Relaxed structures: Pm-3n Nb3Te(110) on R-3m NaInSe2(01-12)

3 cells of Nb3Te(110) on 4 of NaInSe2(01-12), with [1-10] along [01-1-1]; the film is strained by +1.0% and −2.1% in the plane and +0.8% along its normal. The learned potential PET-MAD placed the film on the substrate, for up to three pairs of terminations. DFT then relaxed up to 6 Å on each side of the interface, with the rest of the substrate held and the rest of the film rigid, and the same atoms of each slab alone.

The interface (28 In, 28 Na, 72 Nb, 56 Se and 24 Te atoms), relaxed in r2SCAN+rVV10:
208
Lattice="0 7.27 0 -15.918 0 0 0 0 51.2" pbc="T T F"
Se -15.892 5.424 6.631
Se -11.913 5.424 6.631
Se -7.933 5.424 6.631
Se -3.954 5.424 6.631
Na -15.91 0.602 8.239
Na -11.93 0.602 8.239
Na -7.951 0.602 8.239
Na -3.971 0.602 8.239
In -13.907 4.713 8.194
In -9.927 4.713 8.194
In -5.948 4.713 8.194
In -1.968 4.713 8.194
Se -11.944 3.268 9.674
Se -7.964 3.268 9.674
Se -3.985 3.268 9.674
Se -0.005 3.268 9.674
Se -13.923 6.663 10.039
Se -9.943 6.663 10.039
Se -5.964 6.663 10.039
Se -1.984 6.663 10.039
Na -13.927 1.908 11.477
Na -9.947 1.908 11.477
Na -5.968 1.908 11.477
Na -1.988 1.908 11.477
In -15.916 5.431 11.504
In -11.937 5.431 11.504
In -7.957 5.431 11.504
In -3.978 5.431 11.504
Se -13.928 4.356 13.073
Se -9.949 4.356 13.073
Se -5.969 4.356 13.073
Se -1.99 4.356 13.073
Se -11.938 0.382 13.186
Se -7.959 0.382 13.186
Se -3.98 0.382 13.186
Se 0 0.382 13.186
Na -11.938 2.913 14.764
Na -7.959 2.913 14.764
Na -3.98 2.913 14.764
Na 0 2.913 14.764
In -13.928 6.548 14.764
In -9.949 6.548 14.764
In -5.969 6.548 14.764
In -1.99 6.548 14.764
Se -11.938 5.445 16.343
Se -7.959 5.445 16.343
Se -3.98 5.445 16.343
Se 0 5.445 16.343
Se -13.928 1.471 16.456
Se -9.949 1.471 16.456
Se -5.969 1.471 16.456
Se -1.99 1.471 16.456
In -11.938 0.367 18.034
In -7.959 0.367 18.034
In -3.98 0.367 18.034
In 0 0.367 18.034
Na -13.928 4.003 18.034
Na -9.949 4.003 18.034
Na -5.969 4.003 18.034
Na -1.99 4.003 18.034
Se -13.928 6.534 19.613
Se -9.949 6.534 19.613
Se -5.969 6.534 19.613
Se -1.99 6.534 19.613
Se -11.938 2.56 19.725
Se -7.959 2.56 19.725
Se -3.98 2.56 19.725
Se 0 2.56 19.725
In -13.928 1.457 21.304
In -9.949 1.457 21.304
In -5.969 1.457 21.304
In -1.99 1.457 21.304
Na -11.938 5.092 21.304
Na -7.959 5.092 21.304
Na -3.98 5.092 21.304
Na 0 5.092 21.304
Se -11.938 0.353 22.882
Se -7.959 0.353 22.882
Se -3.98 0.353 22.882
Se 0 0.353 22.882
Se -13.928 3.65 22.995
Se -9.949 3.65 22.995
Se -5.969 3.65 22.995
Se -1.99 3.65 22.995
In -3.98 2.374 24.504
Na -6.007 6.211 24.532
In -11.917 2.577 24.57
In -7.913 2.564 24.6
In -0.034 2.63 24.606
Na -13.889 6.155 24.627
Na -10.045 6.168 24.591
Na -1.928 6.276 24.576
Se -7.992 4.853 26.024
Se -5.928 1.406 26.057
Se -13.912 1.466 26.138
Se -2.011 1.533 26.112
Se -9.947 1.434 26.169
Se -0.036 4.886 26.177
Se -11.908 4.766 26.625
Na -7.801 7.228 27.589
Na -0.081 0.116 27.672
In -14.206 3.673 27.727
In -9.577 3.654 27.723
Na -11.947 0.225 27.86
Na -3.953 1.443 28.111
Se -5.261 4.295 28.397
In -6.697 2.538 29.632
In -1.14 2.787 29.639
Se -11.807 2.528 29.988
Se -9.127 6.206 29.995
Se -14.412 6.261 29.993
Se -3.605 6.467 30.032
Nb -14.33 3.434 30.581
Nb -9.298 3.432 30.584
Nb -3.843 3.581 30.558
Nb -11.773 5.493 30.623
Nb -6.288 5.511 30.558
Nb -1.12 5.56 30.63
Nb -13.085 0.805 31.638
Nb -10.457 0.793 31.614
Nb -7.82 0.825 31.601
Nb -15.713 0.89 31.602
Nb -5.146 0.897 31.614
Nb -2.447 0.948 31.629
Nb -11.762 3.623 32.433
Nb -6.483 3.648 32.394
Nb -1.119 3.679 32.453
Nb -14.424 5.343 32.485
Nb -9.084 5.335 32.485
Nb -3.805 5.377 32.458
Te -14.417 2.686 33.418
Te -9.11 2.668 33.404
Te -3.811 2.727 33.39
Te -11.755 6.268 33.432
Te -6.45 6.315 33.403
Te -1.148 6.35 33.416
Nb -11.762 1.764 34.337
Nb -6.457 1.799 34.326
Nb -1.15 1.803 34.339
Nb -14.4 7.217 34.344
Nb -9.115 7.211 34.344
Nb -3.81 7.242 34.34
Nb -15.742 4.518 35.291
Nb -13.091 4.5 35.297
Nb -10.431 4.497 35.295
Nb -7.783 4.511 35.288
Nb -5.137 4.513 35.278
Nb -2.476 4.523 35.28
Nb -14.415 1.792 36.205
Nb -9.109 1.792 36.205
Nb -3.803 1.792 36.205
Nb -11.762 7.227 36.205
Nb -6.456 7.227 36.205
Nb -1.15 7.227 36.205
Te -11.762 2.692 37.146
Te -6.456 2.692 37.146
Te -1.15 2.692 37.146
Te -14.415 6.327 37.146
Te -9.109 6.327 37.146
Te -3.803 6.327 37.146
Nb -14.415 3.591 38.087
Nb -9.109 3.591 38.087
Nb -3.803 3.591 38.087
Nb -11.762 5.428 38.087
Nb -6.456 5.428 38.087
Nb -1.15 5.428 38.087
Nb -15.741 0.874 39.017
Nb -13.088 0.874 39.019
Nb -10.435 0.874 39.017
Nb -7.782 0.874 39.019
Nb -5.129 0.874 39.017
Nb -2.476 0.874 39.019
Nb -11.762 3.591 39.954
Nb -6.456 3.591 39.954
Nb -1.15 3.591 39.954
Nb -14.414 5.428 39.956
Nb -9.108 5.428 39.956
Nb -3.802 5.428 39.956
Te -14.415 2.694 40.866
Te -9.109 2.694 40.866
Te -3.803 2.694 40.866
Te -11.761 6.328 40.867
Te -6.455 6.328 40.867
Te -1.149 6.328 40.867
Nb -14.414 0.003 41.84
Nb -9.108 0.003 41.84
Nb -3.802 0.003 41.84
Nb -11.762 1.75 41.843
Nb -6.456 1.75 41.843
Nb -1.15 1.75 41.843
Nb -15.738 4.511 42.673
Nb -13.087 4.511 42.675
Nb -10.432 4.511 42.673
Nb -7.781 4.511 42.675
Nb -5.126 4.511 42.673
Nb -2.475 4.511 42.675
Nb -14.411 1.89 43.63
Nb -9.105 1.89 43.63
Nb -3.799 1.89 43.63
Nb -11.768 7.135 43.632
Nb -6.462 7.135 43.632
Nb -1.156 7.135 43.632
Te -11.761 2.716 44.61
Te -6.455 2.716 44.61
Te -1.149 2.716 44.61
Te -14.421 6.308 44.607
Te -9.115 6.308 44.607
Te -3.809 6.308 44.607

The strained slab of Pm-3n Nb3Te(110) alone (72 Nb and 24 Te atoms), relaxed in r2SCAN+rVV10:
96
Lattice="0 7.27 0 -15.918 0 0 0 0 26.88" pbc="T T F"
Nb -14.417 3.374 6.519
Nb -9.105 3.373 6.519
Nb -3.8 3.374 6.519
Nb -11.759 5.633 6.519
Nb -6.451 5.633 6.519
Nb -1.145 5.632 6.519
Nb -15.735 0.868 7.423
Nb -13.082 0.868 7.424
Nb -10.429 0.868 7.424
Nb -7.776 0.868 7.424
Nb -5.123 0.868 7.423
Nb -2.47 0.868 7.423
Nb -11.756 3.644 8.071
Nb -6.451 3.643 8.07
Nb -1.145 3.643 8.07
Nb -14.409 5.363 8.069
Nb -9.104 5.363 8.069
Nb -3.798 5.363 8.07
Te -14.409 2.701 9.215
Te -9.103 2.701 9.215
Te -3.797 2.701 9.215
Te -11.757 6.305 9.215
Te -6.451 6.305 9.215
Te -1.144 6.305 9.215
Nb -11.757 1.807 10.066
Nb -6.45 1.806 10.066
Nb -1.145 1.806 10.066
Nb -14.41 7.2 10.066
Nb -9.104 7.2 10.066
Nb -3.797 7.2 10.066
Nb -15.736 4.503 11.04
Nb -13.083 4.503 11.04
Nb -10.43 4.503 11.04
Nb -7.777 4.503 11.04
Nb -5.124 4.503 11.04
Nb -2.471 4.503 11.04
Nb -14.409 1.786 11.964
Nb -9.103 1.786 11.964
Nb -3.797 1.786 11.964
Nb -11.756 7.22 11.964
Nb -6.45 7.22 11.964
Nb -1.144 7.22 11.964
Te -11.756 2.685 12.906
Te -6.45 2.685 12.906
Te -1.144 2.685 12.906
Te -14.409 6.32 12.906
Te -9.103 6.32 12.906
Te -3.797 6.32 12.906
Nb -14.409 3.584 13.847
Nb -9.103 3.584 13.847
Nb -3.797 3.584 13.847
Nb -11.756 5.421 13.847
Nb -6.45 5.421 13.847
Nb -1.144 5.421 13.847
Nb -15.736 0.868 14.776
Nb -13.082 0.868 14.779
Nb -10.43 0.868 14.776
Nb -7.776 0.868 14.779
Nb -5.124 0.868 14.776
Nb -2.47 0.868 14.779
Nb -11.757 3.584 15.714
Nb -6.45 3.584 15.714
Nb -1.144 3.584 15.714
Nb -14.409 5.421 15.715
Nb -9.103 5.421 15.715
Nb -3.797 5.421 15.715
Te -14.409 2.687 16.626
Te -9.103 2.687 16.626
Te -3.797 2.687 16.626
Te -11.755 6.321 16.627
Te -6.449 6.321 16.627
Te -1.143 6.321 16.627
Nb -11.757 1.743 17.603
Nb -6.451 1.743 17.603
Nb -1.145 1.743 17.603
Nb -14.409 7.267 17.6
Nb -9.102 7.267 17.6
Nb -3.796 7.267 17.6
Nb -15.733 4.505 18.433
Nb -13.082 4.504 18.435
Nb -10.427 4.505 18.433
Nb -7.776 4.504 18.435
Nb -5.121 4.505 18.433
Nb -2.47 4.504 18.435
Nb -14.405 1.884 19.39
Nb -9.1 1.884 19.39
Nb -3.794 1.884 19.39
Nb -11.762 7.128 19.392
Nb -6.457 7.128 19.392
Nb -1.151 7.128 19.392
Te -11.755 2.709 20.37
Te -6.449 2.709 20.37
Te -1.143 2.709 20.37
Te -14.415 6.301 20.367
Te -9.109 6.301 20.367
Te -3.803 6.301 20.367

The interface (28 In, 28 Na, 72 Nb, 56 Se and 24 Te atoms), relaxed in r2SCAN+rVV10:
208
Lattice="0 7.27 0 -15.918 0 0 0 0 51.2" pbc="T T F"
Se -15.892 5.424 6.507
Se -11.913 5.424 6.507
Se -7.933 5.424 6.507
Se -3.954 5.424 6.507
Na -15.91 0.602 8.115
Na -11.93 0.602 8.115
Na -7.951 0.602 8.115
Na -3.971 0.602 8.115
In -13.907 4.713 8.07
In -9.927 4.713 8.07
In -5.948 4.713 8.07
In -1.968 4.713 8.07
Se -11.944 3.268 9.55
Se -7.964 3.268 9.55
Se -3.985 3.268 9.55
Se -0.005 3.268 9.55
Se -13.923 6.663 9.914
Se -9.943 6.663 9.914
Se -5.964 6.663 9.914
Se -1.984 6.663 9.914
Na -13.927 1.908 11.353
Na -9.947 1.908 11.353
Na -5.968 1.908 11.353
Na -1.988 1.908 11.353
In -15.916 5.431 11.38
In -11.937 5.431 11.38
In -7.957 5.431 11.38
In -3.978 5.431 11.38
Se -13.928 4.356 12.949
Se -9.949 4.356 12.949
Se -5.969 4.356 12.949
Se -1.99 4.356 12.949
Se -11.938 0.382 13.062
Se -7.959 0.382 13.062
Se -3.98 0.382 13.062
Se 0 0.382 13.062
Na -11.938 2.913 14.64
Na -7.959 2.913 14.64
Na -3.98 2.913 14.64
Na 0 2.913 14.64
In -13.928 6.548 14.64
In -9.949 6.548 14.64
In -5.969 6.548 14.64
In -1.99 6.548 14.64
Se -11.938 5.445 16.219
Se -7.959 5.445 16.219
Se -3.98 5.445 16.219
Se 0 5.445 16.219
Se -13.928 1.471 16.332
Se -9.949 1.471 16.332
Se -5.969 1.471 16.332
Se -1.99 1.471 16.332
In -11.938 0.367 17.91
In -7.959 0.367 17.91
In -3.98 0.367 17.91
In 0 0.367 17.91
Na -13.928 4.003 17.91
Na -9.949 4.003 17.91
Na -5.969 4.003 17.91
Na -1.99 4.003 17.91
Se -13.928 6.534 19.489
Se -9.949 6.534 19.489
Se -5.969 6.534 19.489
Se -1.99 6.534 19.489
Se -11.938 2.56 19.601
Se -7.959 2.56 19.601
Se -3.98 2.56 19.601
Se 0 2.56 19.601
In -13.928 1.457 21.18
In -9.949 1.457 21.18
In -5.969 1.457 21.18
In -1.99 1.457 21.18
Na -11.938 5.092 21.18
Na -7.959 5.092 21.18
Na -3.98 5.092 21.18
Na 0 5.092 21.18
Se -11.938 0.353 22.758
Se -7.959 0.353 22.758
Se -3.98 0.353 22.758
Se 0 0.353 22.758
Se -13.928 3.65 22.871
Se -9.949 3.65 22.871
Se -5.969 3.65 22.871
Se -1.99 3.65 22.871
In -11.922 2.548 24.428
In -4.003 2.55 24.426
In -0.004 2.578 24.428
Na -9.836 6.115 24.433
Na -6.097 6.122 24.421
Na -13.854 6.183 24.422
Na -2.068 6.186 24.408
In -7.964 2.516 24.498
Se -9.949 1.26 25.969
Se -5.985 1.262 25.964
Se -11.77 4.787 26.028
Se -4.16 4.812 25.999
Se -13.869 1.631 26.097
Se -2.074 1.648 26.12
Se -0.012 4.74 26.086
Se -7.949 4.531 26.476
Na -0.042 0 26.954
Na -12.136 0.103 27.729
Na -3.829 0.108 27.721
In -10.098 3.341 27.735
In -5.786 3.337 27.733
In -13.779 4.02 27.738
In -2.188 4.053 27.736
Na -7.97 7.198 27.823
Se -15.692 1.167 29.32
Te -10.56 5.827 29.832
Te -5.386 5.827 29.828
Te -0.019 5.528 29.88
Se -12.786 2.112 30.035
Se -7.921 2.033 30.069
Se -2.952 2.049 30.09
Nb -10.416 2.863 30.604
Nb -5.412 2.864 30.607
Nb -13.275 4.893 30.56
Nb -2.689 4.933 30.582
Nb -7.963 4.944 30.773
Nb -0.306 2.964 30.893
Nb -14.59 0.291 31.607
Nb -1.363 0.276 31.61
Nb -11.93 0.273 31.728
Nb -4.016 0.262 31.742
Nb -9.272 0.305 31.753
Nb -6.658 0.299 31.757
Nb -13.287 3.066 32.479
Nb -2.717 3.093 32.542
Nb -10.649 4.794 32.504
Nb -5.316 4.792 32.51
Nb -7.966 3.058 32.56
Nb -15.909 4.859 32.628
Te -10.634 2.145 33.513
Te -5.329 2.132 33.529
Te -0.012 2.116 33.521
Te -13.269 5.741 33.501
Te -7.98 5.724 33.523
Te -2.679 5.742 33.52
Nb -13.286 1.216 34.419
Nb -2.669 1.209 34.426
Nb -10.622 6.646 34.439
Nb -5.34 6.641 34.441
Nb -0.021 6.671 34.441
Nb -7.989 1.207 34.458
Nb -14.617 3.936 35.376
Nb -11.964 3.931 35.385
Nb -9.309 3.933 35.383
Nb -6.652 3.935 35.385
Nb -4.001 3.931 35.393
Nb -1.345 3.935 35.388
Nb -10.632 1.221 36.299
Nb -5.326 1.221 36.299
Nb -0.02 1.221 36.299
Nb -13.286 6.655 36.299
Nb -7.98 6.655 36.299
Nb -2.674 6.655 36.299
Te -13.285 2.12 37.24
Te -7.979 2.12 37.24
Te -2.673 2.12 37.24
Te -10.632 5.755 37.24
Te -5.327 5.755 37.24
Te -0.021 5.755 37.24
Nb -10.632 3.02 38.182
Nb -5.327 3.02 38.182
Nb -0.021 3.02 38.182
Nb -13.285 4.856 38.182
Nb -7.979 4.856 38.182
Nb -2.673 4.856 38.182
Nb -14.611 0.303 39.114
Nb -11.959 0.303 39.111
Nb -9.305 0.303 39.114
Nb -6.653 0.303 39.111
Nb -3.999 0.303 39.114
Nb -1.347 0.303 39.111
Nb -13.286 3.016 40.05
Nb -7.98 3.016 40.05
Nb -2.674 3.016 40.05
Nb -10.631 4.867 40.068
Nb -5.325 4.867 40.068
Nb -0.019 4.867 40.068
Te -13.284 5.755 40.933
Te -7.978 5.755 40.933
Te -2.672 5.755 40.933
Te -10.633 2.11 40.951
Te -5.327 2.11 40.951
Te -0.021 2.11 40.951
Nb -13.287 1.171 41.953
Nb -7.981 1.171 41.953
Nb -2.675 1.171 41.953
Nb -10.632 6.693 42.036
Nb -5.326 6.693 42.036
Nb -0.02 6.693 42.036
Nb -14.605 3.944 42.744
Nb -11.962 3.944 42.744
Nb -9.299 3.944 42.744
Nb -6.656 3.944 42.744
Nb -3.993 3.944 42.744
Nb -1.35 3.944 42.744
Nb -13.282 6.584 43.644
Nb -7.976 6.584 43.644
Nb -2.67 6.584 43.644
Nb -10.634 1.414 43.729
Nb -5.328 1.414 43.729
Nb -0.022 1.414 43.729
Te -13.287 2.138 44.733
Te -7.981 2.138 44.733
Te -2.675 2.138 44.733

The strained slab of Pm-3n Nb3Te(110) alone (72 Nb and 24 Te atoms), relaxed in r2SCAN+rVV10:
96
Lattice="0 7.27 0 -15.918 0 0 0 0 28" pbc="T T F"
Te -10.647 5.717 6.528
Te -5.34 5.718 6.528
Te -0.035 5.717 6.528
Nb -13.3 5.052 7.52
Nb -7.993 5.052 7.52
Nb -2.688 5.051 7.52
Nb -10.652 2.905 7.58
Nb -5.344 2.905 7.58
Nb -0.041 2.905 7.58
Nb -14.636 0.277 8.492
Nb -11.962 0.276 8.492
Nb -9.329 0.277 8.492
Nb -6.656 0.277 8.492
Nb -4.024 0.277 8.492
Nb -1.35 0.277 8.491
Nb -13.299 3.032 9.169
Nb -7.993 3.032 9.169
Nb -2.687 3.032 9.17
Nb -10.646 4.777 9.304
Nb -5.34 4.778 9.304
Nb -0.034 4.778 9.304
Te -10.646 2.102 10.276
Te -5.34 2.102 10.276
Te -0.034 2.102 10.276
Te -13.299 5.705 10.279
Te -7.993 5.705 10.279
Te -2.687 5.705 10.279
Nb -13.299 1.199 11.157
Nb -7.993 1.2 11.157
Nb -2.687 1.199 11.157
Nb -10.646 6.629 11.196
Nb -5.34 6.629 11.196
Nb -0.034 6.629 11.196
Nb -14.63 3.916 12.131
Nb -11.969 3.917 12.13
Nb -9.324 3.916 12.13
Nb -6.663 3.917 12.13
Nb -4.018 3.916 12.131
Nb -1.357 3.917 12.13
Nb -10.646 1.207 13.058
Nb -5.34 1.207 13.058
Nb -0.034 1.207 13.058
Nb -13.299 6.641 13.058
Nb -7.993 6.641 13.058
Nb -2.687 6.641 13.058
Te -13.299 2.106 13.999
Te -7.993 2.106 13.999
Te -2.687 2.106 13.999
Te -10.646 5.741 13.999
Te -5.34 5.741 13.999
Te -0.034 5.741 13.999
Nb -10.646 3.006 14.94
Nb -5.34 3.006 14.94
Nb -0.034 3.006 14.94
Nb -13.299 4.842 14.94
Nb -7.993 4.842 14.94
Nb -2.687 4.842 14.94
Nb -14.625 0.289 15.872
Nb -11.972 0.289 15.87
Nb -9.319 0.289 15.872
Nb -6.666 0.289 15.87
Nb -4.013 0.289 15.872
Nb -1.36 0.289 15.87
Nb -13.299 3.002 16.808
Nb -7.993 3.002 16.808
Nb -2.687 3.002 16.808
Nb -10.645 4.853 16.827
Nb -5.339 4.853 16.827
Nb -0.033 4.853 16.827
Te -10.647 2.096 17.709
Te -5.341 2.096 17.709
Te -0.035 2.096 17.709
Te -13.297 5.741 17.691
Te -7.991 5.741 17.691
Te -2.685 5.741 17.691
Nb -13.3 1.158 18.711
Nb -7.995 1.158 18.711
Nb -2.688 1.158 18.711
Nb -10.645 6.68 18.794
Nb -5.339 6.68 18.794
Nb -0.034 6.68 18.794
Nb -14.618 3.93 19.502
Nb -11.976 3.93 19.502
Nb -9.312 3.93 19.502
Nb -6.669 3.93 19.502
Nb -4.006 3.93 19.502
Nb -1.363 3.93 19.502
Nb -13.296 6.571 20.402
Nb -7.99 6.571 20.402
Nb -2.684 6.571 20.402
Nb -10.647 1.4 20.488
Nb -5.341 1.4 20.488
Nb -0.035 1.4 20.488
Te -13.3 2.124 21.492
Te -7.994 2.124 21.492
Te -2.688 2.124 21.492
